Relaxed surfaces of AlSbO4 (Pna21)

Miller indices refer to the conventional cell with roughly a = 5.4 Å, b = 8.9 Å, c = 4.9 Å. A slab's termination, or an adsorbate's site, needn't be the most stable one. Unless it was free, the lattice is the bulk crystal's, which may come from another functional.

A (110) slab (12 Al, 48 O and 12 Sb atoms), relaxed in r2SCAN+rVV10:
72
Lattice="4.9201 0 0 0 10.4443 0 0 0 27.82" pbc="T T F"
O 0.779 10.074 7.103
O 4.625 2.085 7.372
O 4.427 7.426 7.419
O 0.209 4.689 7.69
Al 0.687 8.581 7.911
Sb 1.16 1.168 8.142
Al 3.857 3.507 8.104
O 2.163 2.862 8.44
O 2.834 5.203 8.55
O 2.861 0.242 8.551
O 2.03 7.965 8.859
Sb 3.658 6.887 9.065
Sb 1.169 4.502 9.308
O 4.666 8.702 9.675
O 4.507 3.424 9.821
O 0.424 0.83 9.943
O 0.43 6.24 9.941
Sb 3.613 10.349 10.28
Al 1.324 7.846 10.682
O 2.91 6.872 10.912
O 2.11 4.112 11.022
O 2.812 1.524 11.059
O 2.043 9.519 11.091
Al 3.719 3.1 11.432
Al 1.263 0.759 11.8
O 4.476 4.787 12.119
O 4.571 10.189 12.074
O 0.37 2.352 12.179
O 0.384 7.488 12.228
Al 3.749 6.442 12.524
Sb 1.19 4.022 12.825
O 2.879 3.049 13.199
O 2.112 5.716 13.267
O 2.886 8.09 13.292
O 2.025 0.407 13.471
Sb 3.654 9.841 13.79
Sb 1.194 7.347 14.03
O 4.485 6.337 14.349
O 0.426 9.098 14.528
O 4.572 1.028 14.552
O 0.419 3.695 14.621
Sb 3.65 2.721 14.995
Al 1.289 0.302 15.296
O 2.83 4.392 15.641
O 2.844 9.7 15.592
O 2.016 1.957 15.701
O 2.111 6.999 15.746
Al 3.723 5.984 16.02
Al 1.259 3.644 16.388
O 4.503 7.669 16.729
O 4.57 2.632 16.798
O 0.352 5.22 16.761
O 0.45 10.316 16.908
Al 3.784 9.342 17.138
Sb 1.153 6.839 17.54
O 2.89 0.504 17.879
O 2.884 5.914 17.877
O 2.047 3.32 17.999
O 2.206 8.486 18.145
Sb 3.629 2.242 18.512
Sb 1.198 10.301 18.755
O 4.49 9.223 18.961
O 0.374 1.541 19.27
O 0.401 6.502 19.269
O 4.623 3.882 19.38
Al 1.397 3.237 19.716
Sb 3.62 5.575 19.678
Al 3.147 8.607 19.908
O 2.669 2.055 20.13
O 2.165 4.659 20.448
O 1.967 9.763 20.401
O 3.24 7.114 20.717

A (120) slab (12 Al, 48 O and 12 Sb atoms), relaxed in r2SCAN+rVV10:
72
Lattice="4.9201 0 0 0 14.1012 0 0 0 23.6348" pbc="T T F"
O 0.213 2.58 7.215
O 2.165 6.241 7.195
O 0.332 9.664 7.174
O 2.222 13.107 7.175
O 4.462 0.004 7.884
O 2.859 3.517 7.874
O 4.623 7.092 7.913
O 2.795 10.65 7.925
Al 3.811 1.703 8.037
Sb 3.597 5.353 8.008
Sb 3.734 8.908 7.953
Al 3.598 12.33 7.992
O 2.137 1.284 8.667
O 0.439 4.896 8.712
O 0.306 11.832 8.684
Sb 1.217 13.597 8.715
Sb 1.168 3.035 8.81
O 2.052 8.398 8.765
Al 1.219 10.213 8.823
Al 1.289 6.705 8.898
O 2.853 12.82 9.618
O 4.498 2.234 9.652
O 2.81 5.844 9.684
O 4.59 9.359 9.655
O 2.118 3.302 10.561
O 0.363 6.832 10.56
O 2.013 10.436 10.612
O 0.445 13.918 10.601
Al 3.732 2.485 11.311
O 4.494 4.3 11.35
Al 3.731 5.993 11.303
Sb 3.675 13.173 11.348
O 2.848 0.856 11.419
O 2.873 7.819 11.384
Sb 3.629 9.639 11.351
O 4.574 11.415 11.43
O 0.388 2.017 12.216
O 2.114 5.559 12.205
Al 1.272 0.388 12.324
Sb 1.215 3.802 12.287
Sb 1.169 7.335 12.284
O 0.412 9.155 12.251
Al 1.271 10.981 12.331
O 2.034 12.674 12.285
O 2.906 3.056 13.034
O 4.473 6.539 13.023
O 2.823 10.142 13.075
O 4.578 13.673 13.074
O 2.038 0.639 13.983
O 0.393 4.154 14.017
O 2.13 7.616 13.98
O 0.35 11.13 13.951
Al 3.749 10.269 14.737
Al 3.68 6.761 14.812
Sb 3.628 13.939 14.825
Sb 3.677 3.377 14.92
O 4.512 8.576 14.87
O 2.899 12.079 14.923
O 4.597 1.59 14.968
O 2.766 5.143 14.951
Al 1.35 1.17 15.597
Al 1.138 4.645 15.643
Sb 1.137 11.622 15.627
O 0.335 6.325 15.709
Sb 1.274 8.066 15.682
O 2.163 9.882 15.722
O 2.002 2.869 15.751
O 0.399 13.457 15.761
O 2.673 0.294 16.42
O 4.626 10.733 16.44
O 4.682 3.868 16.46
O 2.792 7.31 16.461

A (121) slab (16 Al, 64 O and 16 Sb atoms), relaxed in r2SCAN+rVV10 with the first 40 atoms held:
96
Lattice="7.3572 0 0 -0.7764 11.5191 0 0 0 25.1767" pbc="T T F"
O 3.751 6.775 10.457
O 0.496 0.895 10.557
Sb 2.85 5.094 10.848
Sb 0.816 7.97 10.845
Al 4.935 2.11 10.971
Al 6.192 10.75 10.972
O 1.558 3.599 11.07
O 4.944 9.327 11.069
O 5.356 0.321 11.302
O 1.132 6.069 11.269
Sb 2.056 1.724 11.436
Al -0.143 4.628 11.412
Al 5.18 7.507 11.411
Sb 3.313 10.368 11.44
O 6.372 2.974 11.791
O 5.785 5.706 11.946
O 2.334 8.693 11.879
O 1.753 11.391 12.084
O 3.687 2.289 12.386
O -0.476 8.042 12.355
O 3.166 5.046 12.796
O 6.613 10.771 12.791
O 4.338 7.455 13.108
O 1.077 1.617 13.164
O 0.461 4.452 13.283
O 3.786 10.09 13.382
Sb 6.916 2.771 13.674
Sb 4.883 5.647 13.671
Al 2.901 8.427 13.797
Al 0.868 11.305 13.796
O 5.624 1.276 13.895
O 1.654 7.004 13.895
O 5.199 3.745 14.094
O 1.289 9.516 14.128
Al 3.923 2.305 14.237
Al 1.89 5.184 14.237
Sb 0.022 8.044 14.265
Sb 5.346 10.92 14.262
O 3.081 0.651 14.617
O 6.401 6.37 14.705
O 2.345 9.654 7.149
O 6.7 3.648 7.26
O 4.32 0.64 7.439
O 0.211 6.153 7.429
O -0.35 8.999 7.51
O 3.766 3.213 7.624
O 4.767 5.97 8.048
Sb 6.264 7.359 8.05
Sb 3.871 10.38 8.009
O 1.573 0.199 8.064
Al 3.017 1.678 8.167
Al 0.693 4.55 8.218
O 4.431 8.364 8.153
O 1.366 2.686 8.377
Al 1.024 9.779 8.404
Sb 5.259 3.993 8.468
Sb 0.038 1.268 8.654
Al 3.212 6.986 8.718
O 5.597 11.033 8.833
O 2.277 5.347 8.915
O 1.724 7.993 9.114
O 5.803 2.172 9.307
O 6.868 4.63 9.608
O 2.75 10.374 9.594
O 3.311 1.565 9.976
O 6.43 7.363 9.995
O 0.227 9.764 10.203
O 4.341 3.959 10.302
O 2.516 3.388 14.847
O 5.846 9.053 14.929
O 3.617 5.722 15.166
O -0.362 11.493 15.191
O -0.049 2.729 15.547
O 3.37 8.385 15.53
O 1.057 5.167 15.922
O 4.357 10.804 15.959
O 4.535 2.148 16.179
O 0.536 7.746 16.287
Sb 3.631 0.442 16.469
Al 6.924 6.048 16.469
Sb 1.634 3.365 16.643
O 5.711 4.672 16.902
Al 5.15 9.032 16.877
Al 6.201 2.712 17.036
Sb 2.233 8.56 17.032
O 1.617 10.483 16.95
O 1.986 1.386 17.114
Sb 4.035 5.714 17.071
O 5.453 7.123 17.107
Al -0.414 11.507 17.06
O 6.495 9.899 17.524
O 6.48 1.085 17.594
O 3.149 4.11 17.652
O 2.563 6.749 17.782
O 0.281 3.468 17.942
O 3.737 9.198 18.007

A (111) slab (16 Al, 64 O and 16 Sb atoms), relaxed in r2SCAN+rVV10 with the first 37 atoms held:
96
Lattice="7.3572 0 0 3.2904 9.62 0 0 0 28.1976" pbc="T T F"
Al 4.935 4.863 11.327
O 1.048 0.98 11.8
Sb 2.056 4.631 11.885
O 6.372 5.93 11.857
Al 6.968 2.112 12.173
O 5.356 3.25 12.169
O 3.166 8.206 12.209
O 3.687 5.45 12.627
O 5.721 0.78 12.685
Sb 4.089 1.883 12.733
O 7.818 7.781 12.849
Sb 4.883 9.037 12.869
O 2.529 3.051 13.048
Al 9.247 8.761 13.546
O 3.111 0.412 13.645
O 8.435 5.036 13.569
Sb 6.916 6.289 13.717
O 5.199 7.344 13.832
O 7.389 2.665 13.907
O 3.591 9.549 14.291
O 5.624 4.925 14.368
Al 3.923 6.009 14.392
O 2.494 7.196 14.586
O 4.563 2.189 14.672
Al 1.644 3.472 14.71
O 3.081 4.539 15.241
O 8.405 9.209 15.183
Sb 6.122 3.24 15.269
Al 3.678 0.721 15.557
O 2.065 1.859 15.553
O 7.232 6.815 15.593
O 7.754 4.059 16.01
Sb 0.799 0.492 16.116
O 5.721 9.009 16.068
O 4.528 6.39 16.232
Sb 8.95 7.646 16.252
O 6.596 1.66 16.432
O 6.745 5.759 7.134
O 4.514 7.671 7.287
O 6.031 0.272 7.762
O 3.825 4.895 7.824
Al 3.177 8.633 7.858
Sb 5.212 6.148 8.244
Al 8.058 6.204 8.24
O 4.251 2.389 8.384
O 9.5 7.238 8.462
O 8.652 4.537 8.644
Al 3.035 3.604 8.797
O 6.43 9.615 8.812
Sb 4.847 0.768 9.227
O 1.599 2.152 9.163
O 6.824 6.922 9.32
Sb 7.375 3.259 9.431
O 3.818 9.073 9.505
O 5.876 4.462 9.611
Al 1.991 0.519 10.141
O 4.318 6.407 10.137
O 6.369 1.763 10.185
Sb 2.823 7.641 10.376
O 8.51 8.729 10.432
O 3.309 4.057 10.545
O 3.613 1.334 10.917
O 8.862 6.262 10.95
Al 7.175 7.452 11.01
O 5.781 8.591 11.24
O 7.868 3.557 11.307
O 5.181 3.662 16.942
Al 5.945 7.359 16.96
O 3.09 8.647 17.042
Sb 3.637 4.863 17.098
O 4.073 1.265 17.312
O 9.278 5.99 17.295
Al 7.969 4.641 17.687
O 7.678 8.181 17.657
O 2.29 3.582 17.826
O 1.275 0.814 18.101
Al 5.665 2.134 18.109
O 6.632 5.865 18.087
O 5.104 7.853 18.625
O 7.145 3.28 18.66
Sb 2.883 1.877 18.816
Al 3.644 8.969 18.769
O 4.053 5.43 18.902
O 6.19 0.525 19.058
O 4.508 2.712 19.359
Sb 8.07 8.788 19.449
O 9.818 7.817 19.63
Sb 5.731 6.329 19.817
O 3.33 0.284 19.914
O 8.869 5.088 20.021
Al 2.897 6.132 20.085
O 1.75 2.243 20.439
Sb 7.733 3.614 20.483
O 7.257 7.379 20.489
O 6.235 4.769 20.939
O 4.289 6.582 21.08
